Relaxed surfaces of Zn3CdMgO5 (Pna21)

Miller indices refer to the conventional cell with roughly a = 5.7 Å, b = 16.7 Å, c = 5.3 Å. A slab's termination, or an adsorbate's site, needn't be the most stable one. Unless it was free, the lattice is the bulk crystal's, which may come from another functional.

A (010) slab (4 Cd, 4 Mg, 20 O and 12 Zn atoms), relaxed in r2SCAN with the first 16 atoms held:
40
Lattice="5.2954 0 0 0 5.696 0 0 0 29.6967" pbc="T T F"
Mg 0.02 0.969 12.313
O 4.867 4.733 12.276
Cd 2.649 4.69 12.356
O 1.972 1.071 12.451
O 4.63 1.902 13.913
Zn 5.279 3.773 13.972
Zn 2.657 1.883 14.089
O 1.954 3.718 14.173
Zn 5.286 0.953 15.524
O 4.62 4.784 15.546
O 1.972 0.912 15.676
Zn 2.638 4.744 15.698
O 4.601 1.978 17.049
Zn 0.01 3.813 17.133
Zn 2.631 1.923 17.25
O 1.982 3.794 17.308
O 1.96 3.788 7.23
O 4.606 1.915 7.378
Zn 2.758 2.112 7.45
Zn 0.143 3.583 7.576
O 1.96 0.889 8.711
Zn 2.67 4.767 8.75
Zn 5.288 0.893 8.875
O 4.641 4.725 8.944
O 1.981 3.941 10.423
Cd 2.658 1.86 10.551
O 4.877 1.876 10.607
Mg 0.026 3.815 10.585
Cd 0.003 0.976 18.848
O 4.629 4.592 18.8
O 2.22 0.971 18.94
Mg 2.674 4.733 18.893
O 2.209 3.825 20.595
Mg 2.656 1.911 20.654
Cd 0.008 3.778 20.75
O 4.591 1.732 20.781
Zn 2.797 4.982 22.064
Zn 0.11 0.682 22.179
O 1.941 0.939 22.165
O 4.578 4.745 22.551

A (100) slab (8 Cd, 8 Mg, 40 O and 24 Zn atoms), relaxed in r2SCAN:
80
Lattice="5.2954 0 0 0 16.6679 0 0 0 24.0328" pbc="T T F"
O 1.95 6.87 7.17
O 1.975 3.159 7.279
O 1.958 16.609 7.301
O 1.954 10.022 7.385
O 2.172 13.341 7.392
Cd 0.077 13.391 7.356
Mg 0.125 3.282 7.551
Zn 0.141 9.874 7.622
Zn 0.166 0.08 7.715
Zn 0.178 6.714 7.666
Cd 2.647 5.04 7.993
O 4.589 11.516 8.048
Zn 2.632 1.556 8.087
Zn 2.612 8.397 8.129
Mg 2.649 11.636 8.144
Zn 2.6 15.029 8.186
O 4.606 1.7 8.277
O 4.851 4.99 8.25
O 4.588 8.286 8.301
O 4.58 15.164 8.293
O 1.93 1.47 10.009
O 1.952 8.375 10.086
O 2.207 11.669 10.124
O 1.955 14.989 10.136
Zn 5.271 1.639 10.206
Mg 0.011 5.04 10.208
O 1.96 5.172 10.151
Zn 5.285 8.266 10.231
Cd 0 11.616 10.164
Zn 5.291 15.106 10.173
Cd 2.624 3.282 10.967
Zn 2.631 6.778 11.014
Zn 2.607 9.97 11.04
Mg 2.644 13.374 11.01
O 4.596 13.49 10.977
Zn 2.604 16.609 11.029
O 4.594 0.038 11.111
O 4.843 3.344 11.083
O 4.61 6.642 11.098
O 4.584 9.82 11.161
O 1.936 6.848 12.872
O 1.962 10.026 12.935
O 1.946 16.63 12.922
Zn 5.252 0.059 13.003
Mg 5.292 3.294 13.023
Zn 5.254 6.698 12.993
Zn 5.278 9.89 13.018
O 2.195 13.324 12.95
O 1.949 3.178 13.056
Cd 5.272 13.386 13.066
Zn 2.637 8.402 13.802
Mg 2.659 11.628 13.825
Zn 2.624 15.029 13.827
Zn 2.644 1.562 13.86
O 4.603 1.679 13.897
O 4.855 4.999 13.909
Cd 2.648 5.052 13.869
O 4.6 8.292 13.947
O 4.608 11.496 13.882
O 4.578 15.198 14.024
O 1.932 1.504 15.74
O 1.941 8.382 15.731
Zn 5.248 1.639 15.847
O 2.203 11.678 15.783
O 1.959 14.968 15.756
Mg 0.001 5.032 15.889
Zn 5.26 8.271 15.904
Zn 5.28 15.112 15.946
O 1.941 5.152 15.985
Cd 0 11.628 16.04
Zn 2.814 16.588 16.318
Zn 2.788 6.794 16.411
Zn 2.825 9.954 16.367
Mg 2.773 13.386 16.481
O 4.82 3.327 16.64
O 4.602 6.646 16.648
O 4.605 0.059 16.732
Cd 2.725 3.277 16.677
O 4.623 13.509 16.753
O 4.597 9.798 16.863

A (110) slab (8 Cd, 8 Mg, 40 O and 24 Zn atoms), relaxed in r2SCAN with the first 32 atoms held:
80
Lattice="5.2954 0 0 0 17.6143 0 0 0 24.5833" pbc="T T F"
Mg 0.02 7.842 10.581
O 1.972 8.006 10.632
O 2.219 16.612 10.587
Cd 0.002 16.702 10.601
Zn 2.631 0.913 10.947
O 4.601 1.121 10.934
O 4.63 9.658 10.946
Zn 2.657 9.818 10.871
O 1.954 4.405 11.65
Zn 5.279 4.613 11.637
O 1.982 13.482 11.638
Zn 0.01 13.322 11.713
Cd 2.649 6.438 11.983
O 4.867 6.528 11.997
O 4.619 15.134 11.952
Mg 2.668 15.298 12.003
O 1.954 10.49 12.58
O 1.982 1.463 12.736
Zn 0.01 1.635 12.697
Zn 5.279 10.318 12.697
Zn 2.638 3.294 13.114
O 4.62 3.451 13.103
O 4.62 12.134 13.145
Zn 2.638 12.265 13.058
Mg 0.02 7.118 13.838
O 2.219 15.959 13.82
Cd 0.002 15.896 13.886
O 4.619 0.348 13.995
O 1.972 7.02 13.979
Mg 2.668 0.25 14.136
Cd 2.649 9.086 14.088
O 4.867 9.024 14.154
O 1.945 8.652 7.179
O 1.963 17.336 7.45
Zn 0.139 8.717 7.632
Zn 0.139 17.599 7.616
O 4.613 1.669 7.759
O 4.588 10.367 7.819
Zn 2.734 10.183 7.913
Zn 2.8 1.299 7.972
O 1.96 5.149 8.484
Cd 0.054 14.103 8.507
O 2.164 14.137 8.498
O 4.604 16.123 8.541
Mg 0.09 5.334 8.605
Cd 2.621 7.165 8.602
O 4.855 7.196 8.732
Mg 2.651 15.993 8.684
O 1.961 2.123 9.524
Zn 5.287 2.278 9.486
O 1.954 11.027 9.467
Zn 5.273 10.942 9.552
Zn 2.627 3.96 9.829
O 4.609 4.096 9.852
Zn 2.62 12.864 9.854
O 4.594 12.713 9.969
O 1.958 12.823 14.849
O 1.952 3.942 14.859
Zn 5.267 4.036 14.903
Zn 5.276 12.702 14.964
O 4.614 5.875 15.201
Zn 2.649 5.753 15.341
Zn 2.621 14.635 15.295
O 4.588 14.498 15.412
O 2.206 0.84 16.006
Zn 2.793 2.681 16.015
Mg 0.004 9.693 16.036
Zn 2.778 11.513 15.992
Cd 5.272 0.943 16.109
O 1.957 9.801 16.102
O 4.601 2.953 16.344
O 4.605 11.47 16.25
Zn 0.143 6.614 16.791
Zn 0.085 15.446 16.887
O 1.943 15.343 16.951
O 1.947 6.22 17.086
Mg 2.742 17.025 17.232
Cd 2.708 8.18 17.345
O 4.812 8.3 17.31
O 4.607 17.036 17.494

A (130) slab (12 Cd, 12 Mg, 60 O and 36 Zn atoms), relaxed in r2SCAN:
120
Lattice="5.2954 0 0 0 23.871 0 0 0 27.0344" pbc="T T F"
Cd 2.714 16.744 7.302
O 4.812 16.851 7.336
O 4.594 8.515 7.914
O 1.936 14.893 7.947
Mg 0.069 15.18 8.036
O 4.612 20.153 8.205
Zn 2.77 20.181 8.302
Zn 2.809 8.296 8.406
O 1.952 18.47 8.396
Mg 5.289 18.37 8.462
Cd 0.042 6.648 8.57
O 2.152 6.568 8.694
O 4.609 11.604 8.984
O 4.61 23.388 9.04
Zn 5.282 9.808 9.185
O 1.937 21.673 9.154
Zn 2.765 23.394 9.185
Zn 2.795 11.43 9.332
Zn 5.251 21.598 9.281
O 1.96 9.705 9.455
Zn 2.62 14.542 9.72
O 4.591 14.689 9.736
O 4.613 2.698 9.802
Zn 2.781 2.694 10.091
Zn 5.263 0.929 10.153
O 1.959 0.956 10.167
Zn 5.262 12.903 10.246
O 4.613 5.777 10.416
Mg 2.662 5.923 10.45
O 1.938 12.795 10.36
Cd 2.648 17.764 10.399
O 4.858 17.868 10.387
Zn 0.003 4.039 10.982
O 1.977 4.163 11.007
O 4.589 9.197 11.003
Zn 5.256 16.039 11.035
O 1.934 15.828 11.073
Cd 2.658 21.13 11.227
Mg 2.644 9.167 11.286
O 4.857 21.117 11.26
Mg 0.001 19.255 11.732
O 2.21 7.318 11.817
Cd 5.283 7.301 11.828
O 1.955 19.196 11.884
Zn 2.669 0.556 12.041
O 4.629 0.493 12.07
O 4.578 12.621 12.084
Zn 2.613 12.451 12.207
Cd 5.275 10.609 12.512
Mg 0.001 22.563 12.527
O 1.958 22.703 12.548
O 2.198 10.547 12.629
O 4.621 3.692 12.86
Zn 2.64 3.775 12.86
Zn 2.613 15.556 12.897
O 4.597 15.695 12.866
O 1.957 1.962 13.193
Zn 5.269 1.871 13.316
Zn 5.283 13.91 13.379
O 1.96 13.783 13.491
O 4.607 18.837 13.543
Zn 2.622 6.878 13.719
Zn 2.635 18.71 13.656
O 4.605 6.787 13.841
Zn 5.261 17.064 14.137
Zn 5.288 4.974 14.174
O 1.974 5.058 14.174
O 1.949 16.925 14.168
O 4.845 22.073 14.405
O 4.606 9.917 14.487
Mg 2.649 10.057 14.508
Cd 2.628 22.011 14.522
Zn 5.26 20.169 14.827
Zn 0.021 8.193 14.993
O 1.981 8.257 14.965
O 1.93 19.999 14.95
Cd 2.636 1.448 15.206
O 4.858 1.431 15.217
O 4.603 13.424 15.15
Mg 2.649 13.365 15.302
Mg 5.292 23.453 15.748
Cd 0.01 11.49 15.807
O 2.21 11.503 15.774
O 4.625 4.586 16.027
Zn 2.609 16.581 15.999
O 4.582 16.792 15.962
O 1.941 23.423 16.031
Zn 2.651 4.71 16.053
Mg 0.014 2.826 16.585
O 1.965 2.973 16.618
O 2.21 14.752 16.647
Cd 0 14.856 16.635
O 4.586 19.825 16.674
Zn 2.614 19.718 16.788
Zn 0.134 6.055 16.943
Zn 2.615 7.82 16.882
O 4.607 7.793 16.867
O 1.965 6.051 17.232
O 1.943 17.931 17.298
Zn 5.268 18.078 17.315
O 4.607 22.916 17.579
Zn 0.148 21.191 17.702
Zn 0.118 9.226 17.85
Zn 2.603 11.023 17.753
Zn 2.634 22.812 17.849
O 4.584 10.948 17.88
O 1.962 9.232 17.995
O 1.962 21.016 18.051
O 4.799 2.181 18.341
Cd 2.69 2.102 18.465
Zn 0.161 0.453 18.628
O 4.599 14.15 18.638
Mg 2.641 14.25 18.573
Zn 0.122 12.44 18.733
O 1.964 12.468 18.829
Mg 2.717 17.441 18.998
O 1.946 0.234 19.121
O 4.584 17.727 19.087
O 2.164 15.769 19.698
Cd 0.066 15.876 19.732

A (120) slab (12 Cd, 12 Mg, 60 O and 36 Zn atoms), relaxed in r2SCAN:
120
Lattice="5.2954 0 0 0 20.1891 0 0 0 28.3007" pbc="T T F"
O 4.593 20.1 7.099
Cd 0.041 18.146 7.414
O 2.15 18.036 7.513
Zn 2.809 19.786 7.539
O 4.603 14.035 7.85
O 1.969 12.207 7.876
Zn 2.759 13.897 8.087
Cd 2.696 8.191 8.19
Zn 0.146 12.401 8.205
O 4.802 8.281 8.251
O 1.933 6.232 8.405
Zn 5.28 0.942 8.594
Mg 0.065 6.495 8.551
O 4.609 2.746 8.733
O 1.96 0.789 8.832
Zn 2.794 2.508 9.039
O 4.611 16.929 9.056
Mg 2.657 17.046 9.102
Zn 0.001 15.133 9.291
O 1.982 15.205 9.292
Zn 2.662 11.392 9.504
O 4.636 11.349 9.636
Mg 0.004 9.481 9.692
O 1.964 9.593 9.679
Zn 2.618 5.511 10.06
O 4.595 5.645 10.11
Zn 5.264 3.784 10.215
O 1.942 3.66 10.307
O 4.589 20.168 10.252
Mg 2.642 20.084 10.516
O 2.206 18.168 10.709
Cd 5.277 18.157 10.744
O 1.966 12.557 10.984
O 4.63 14.344 11.043
Zn 2.637 14.411 11.008
Zn 5.284 12.472 11.169
Cd 2.645 8.527 11.468
O 4.86 8.635 11.456
O 1.936 6.477 11.664
Zn 5.259 6.694 11.664
O 4.581 3.118 11.95
Cd 5.27 1.059 12.024
Zn 2.617 2.935 12.036
O 2.199 0.983 12.106
O 1.971 15.459 12.536
Zn 2.625 17.333 12.461
Zn 5.278 15.371 12.611
O 4.602 17.212 12.587
O 4.863 11.627 12.907
Cd 2.643 11.666 12.854
Mg 0.011 9.697 13.06
O 1.96 9.634 13.211
Zn 2.615 5.821 13.386
O 4.6 5.965 13.382
Zn 5.285 4.106 13.484
O 1.962 3.958 13.576
Mg 2.66 0.102 13.822
O 4.614 20.131 13.79
O 1.981 18.443 13.976
Zn 0.004 18.32 14.052
Zn 2.652 14.725 14.249
O 4.629 14.603 14.324
Mg 0.012 12.754 14.479
O 1.966 12.915 14.511
O 4.61 8.898 14.724
Zn 2.637 8.75 14.816
O 1.952 6.892 14.919
Zn 5.263 7.035 14.914
O 4.608 3.222 15.089
Mg 2.659 3.16 15.241
O 2.215 1.23 15.394
Cd 5.291 1.191 15.447
O 1.954 15.834 15.714
Zn 2.63 17.675 15.689
Zn 5.273 15.713 15.839
O 4.619 17.587 15.765
O 4.846 11.873 16.194
Zn 5.265 9.922 16.265
Cd 2.623 11.797 16.277
O 1.933 9.738 16.351
Zn 2.611 6.163 16.637
O 4.583 6.379 16.637
O 2.212 4.221 16.844
Cd 5.293 4.329 16.833
Zn 2.637 0.384 17.132
O 4.613 0.299 17.317
Zn 5.285 18.635 17.293
O 1.982 18.701 17.258
Cd 2.629 14.888 17.557
O 4.854 14.877 17.592
Mg 5.29 12.962 17.785
O 4.59 9.196 17.993
O 1.941 12.878 18.048
Zn 2.616 9.073 18.085
O 1.948 7.211 18.191
Zn 5.266 7.345 18.24
O 4.611 3.264 18.622
Mg 2.651 3.375 18.608
O 1.989 1.507 18.665
Zn 0.014 1.464 18.796
O 4.629 17.84 19.008
Zn 2.649 17.913 19.009
Mg 0.009 16 19.198
O 1.963 16.117 19.245
Zn 0.146 10.348 19.262
O 4.607 12.067 19.469
O 1.961 10.111 19.568
Mg 2.713 6.362 19.75
Zn 2.632 11.914 19.707
O 4.58 6.625 19.896
Zn 2.793 0.456 20.095
O 2.155 4.575 20.05
Cd 0.048 4.666 20.111
Zn 0.111 19.148 20.214
O 4.617 0.65 20.425
O 1.956 19.011 20.451
Zn 0.161 13.259 20.762
O 4.797 15.01 20.787
Cd 2.689 14.899 20.886
O 1.946 12.946 21.201

A (150) slab (16 Cd, 16 Mg, 80 O and 48 Zn atoms), relaxed in r2SCAN:
160
Lattice="5.2954 0 0 0 32.9991 0 0 0 24.3938" pbc="T T F"
O 4.621 2.356 7.104
O 4.604 5.898 7.215
Cd 2.761 18.876 7.425
O 4.602 31.879 7.413
O 4.612 9.087 7.467
O 4.593 12.335 7.456
O 4.849 15.577 7.475
O 4.839 18.873 7.47
O 4.617 22.201 7.528
Mg 2.804 2.4 7.567
Cd 2.77 15.448 7.578
Zn 2.787 22.296 7.635
O 4.607 25.512 7.578
O 4.599 28.742 7.605
Zn 2.77 25.575 7.73
Mg 2.756 32.026 7.676
Zn 2.843 5.776 7.756
Zn 2.814 8.981 7.853
Zn 2.816 12.17 7.909
Zn 2.777 28.812 7.884
Cd 0.008 4.093 8.116
Zn 5.291 7.426 8.139
O 1.924 23.913 8.131
Zn 5.267 10.714 8.225
O 1.945 20.696 8.21
Cd 5.276 0.7 8.276
Zn 5.255 13.91 8.334
Mg 0.001 20.565 8.272
Zn 5.249 23.847 8.258
O 2.207 0.747 8.367
O 2.209 4.062 8.371
O 1.961 7.352 8.426
Mg 0.009 17.23 8.361
Zn 5.256 27.128 8.368
O 1.942 27.161 8.39
O 1.954 30.449 8.42
Zn 5.262 30.372 8.36
O 1.929 10.572 8.472
O 1.917 13.731 8.54
O 1.959 17.207 8.52
O 4.573 7.283 10.032
O 4.557 10.83 10.145
O 4.608 17.231 10.249
O 4.849 20.497 10.249
O 4.611 3.793 10.253
Mg 2.664 3.958 10.327
Mg 2.641 7.307 10.325
O 4.583 13.996 10.274
Cd 2.645 20.415 10.309
Cd 2.648 23.83 10.262
O 4.845 23.819 10.293
O 4.613 27.143 10.33
Zn 2.656 27.201 10.297
O 4.609 30.438 10.327
Zn 2.636 30.489 10.327
Zn 2.641 0.726 10.356
O 4.605 0.662 10.423
Zn 2.611 10.665 10.398
Zn 2.616 13.896 10.414
Zn 2.645 17.128 10.384
Cd 5.258 9.031 11.12
Zn 5.263 12.364 11.133
O 1.94 28.833 11.084
O 1.975 2.359 11.226
O 2.195 5.637 11.242
Cd 5.271 5.615 11.227
Zn 5.25 15.615 11.174
Zn 5.252 18.82 11.22
Mg 5.289 22.149 11.23
Mg 5.287 25.512 11.187
O 1.943 25.651 11.201
Zn 5.255 28.791 11.184
O 1.963 32.09 11.23
Zn 5.287 2.281 11.278
O 2.175 8.961 11.272
O 1.943 12.267 11.304
O 1.942 15.516 11.29
Zn 5.265 32.036 11.273
O 1.93 18.664 11.365
O 1.942 22.147 11.418
O 4.59 12.265 12.976
O 4.578 15.748 13.029
Zn 2.617 2.376 13.121
O 4.59 18.896 13.104
O 4.591 22.145 13.09
O 4.823 25.451 13.122
Zn 2.639 32.132 13.116
O 4.611 2.323 13.164
Zn 2.607 5.621 13.21
O 4.591 8.761 13.193
Mg 2.639 8.9 13.206
Mg 2.641 12.263 13.163
Zn 2.605 15.593 13.174
Zn 2.603 18.797 13.219
Cd 2.624 28.798 13.167
O 4.843 28.775 13.152
O 4.622 32.054 13.168
O 4.588 5.579 13.309
Zn 2.615 22.048 13.261
Cd 2.61 25.382 13.274
Zn 5.288 0.687 14.038
O 1.958 0.751 13.971
Zn 5.293 17.285 14.009
Zn 5.264 20.516 13.98
Zn 5.259 23.747 13.996
Zn 5.284 3.923 14.066
O 1.961 3.974 14.066
Zn 0.008 7.211 14.097
O 1.965 7.269 14.063
Cd 0 10.582 14.132
O 2.197 10.594 14.101
O 2.202 13.915 14.145
Cd 5.293 13.997 14.085
O 1.96 17.181 14.145
O 1.935 20.416 14.12
Mg 5.289 27.105 14.069
Mg 0.016 30.454 14.067
O 1.963 30.619 14.141
O 1.909 23.582 14.249
O 1.926 27.129 14.362
O 4.607 17.205 15.874
O 4.564 20.681 15.854
O 4.577 23.84 15.921
O 4.855 0.666 16.027
Zn 2.615 4.04 16.034
O 4.602 3.963 15.974
Zn 2.608 7.285 16.026
O 4.59 7.251 16.004
Mg 2.657 17.182 16.032
O 4.609 27.06 15.968
O 4.857 30.35 16.023
Cd 2.628 0.713 16.117
Zn 2.601 10.565 16.136
Mg 2.649 13.847 16.122
Zn 2.608 20.502 16.059
O 4.592 13.717 16.183
Zn 2.619 23.699 16.168
O 4.572 10.499 16.263
Zn 2.643 26.987 16.255
Cd 2.655 30.319 16.278
Zn 0.129 5.6 16.51
Zn 0.169 22.243 16.485
Zn 0.166 25.432 16.541
Zn 0.195 28.636 16.638
Mg 0.108 2.386 16.718
Zn 0.123 8.837 16.664
O 1.951 5.67 16.789
O 1.959 8.9 16.816
Zn 0.139 12.116 16.759
Cd 0.122 18.965 16.816
Mg 0.156 32.012 16.827
O 1.969 12.212 16.865
O 2.192 15.539 16.924
O 2.201 18.835 16.919
O 1.945 22.077 16.938
O 1.964 25.326 16.927
O 1.954 2.534 16.981
Cd 0.114 15.536 16.969
O 1.956 28.514 17.179
O 1.974 32.056 17.29

A (010) slab (8 Cd, 8 Mg, 40 O and 24 Zn atoms), relaxed in r2SCAN:
80
Lattice="5.2954 0 0 0 11.3921 0 0 0 31.2218" pbc="T T F"
O 1.943 3.797 7.212
O 4.586 1.943 7.376
Zn 2.742 2.129 7.438
Zn 0.135 3.594 7.574
O 1.925 0.864 8.653
Zn 2.64 4.873 8.669
O 1.951 6.656 8.702
Zn 5.249 0.838 8.822
O 4.613 4.762 8.927
O 4.605 10.458 9.076
Zn 2.767 10.614 9.111
Zn 0.169 6.466 9.191
O 1.942 3.975 10.363
Cd 2.629 1.916 10.517
Cd 2.662 7.55 10.499
O 1.948 9.616 10.496
O 4.842 1.89 10.585
Mg 5.289 3.802 10.576
Mg 0.012 9.505 10.583
O 4.86 7.567 10.652
Mg 0 0.957 12.272
Cd 2.623 4.715 12.3
O 4.85 4.747 12.258
O 4.856 10.411 12.309
O 1.956 1.076 12.407
Mg 0.016 6.675 12.369
Cd 2.646 10.392 12.419
O 1.969 6.794 12.455
O 4.617 1.898 13.88
Zn 5.264 3.769 13.95
O 4.619 7.601 13.957
Zn 5.268 9.471 14.007
Zn 2.642 1.891 14.05
O 1.945 3.729 14.125
Zn 2.646 7.578 14.106
O 1.94 9.409 14.214
Zn 5.273 0.949 15.489
O 4.611 4.783 15.525
O 1.961 0.915 15.637
Zn 5.275 6.648 15.564
O 4.609 10.477 15.584
Zn 2.627 4.744 15.658
O 1.963 6.609 15.697
Zn 2.626 10.443 15.733
O 4.588 1.983 17.007
Zn 5.293 3.814 17.116
O 4.592 7.663 17.097
Zn 2.621 1.921 17.215
Zn 5.29 9.501 17.172
O 1.971 3.791 17.265
Zn 2.616 7.623 17.272
O 1.97 9.494 17.342
Cd 5.294 1 18.803
O 4.617 4.598 18.767
O 4.604 10.316 18.815
O 2.209 0.981 18.913
Mg 2.664 4.717 18.853
Cd 5.271 6.677 18.922
Mg 2.648 10.435 18.95
O 2.202 6.645 18.964
Mg 2.659 1.888 20.639
O 2.212 3.825 20.57
Mg 2.641 7.59 20.645
O 2.195 9.502 20.637
O 4.596 1.776 20.725
Cd 0.014 3.843 20.723
Cd 5.277 9.476 20.705
O 4.59 7.417 20.859
Zn 2.817 4.927 22.031
Zn 0.119 0.778 22.111
O 1.957 0.934 22.146
O 1.965 6.63 22.295
Zn 2.601 10.554 22.399
O 4.598 4.736 22.52
Zn 5.288 6.519 22.553
O 4.573 10.528 22.568
Zn 2.782 7.798 23.648
Zn 0.094 9.263 23.784
O 1.938 9.449 23.846
O 4.591 7.595 24.01
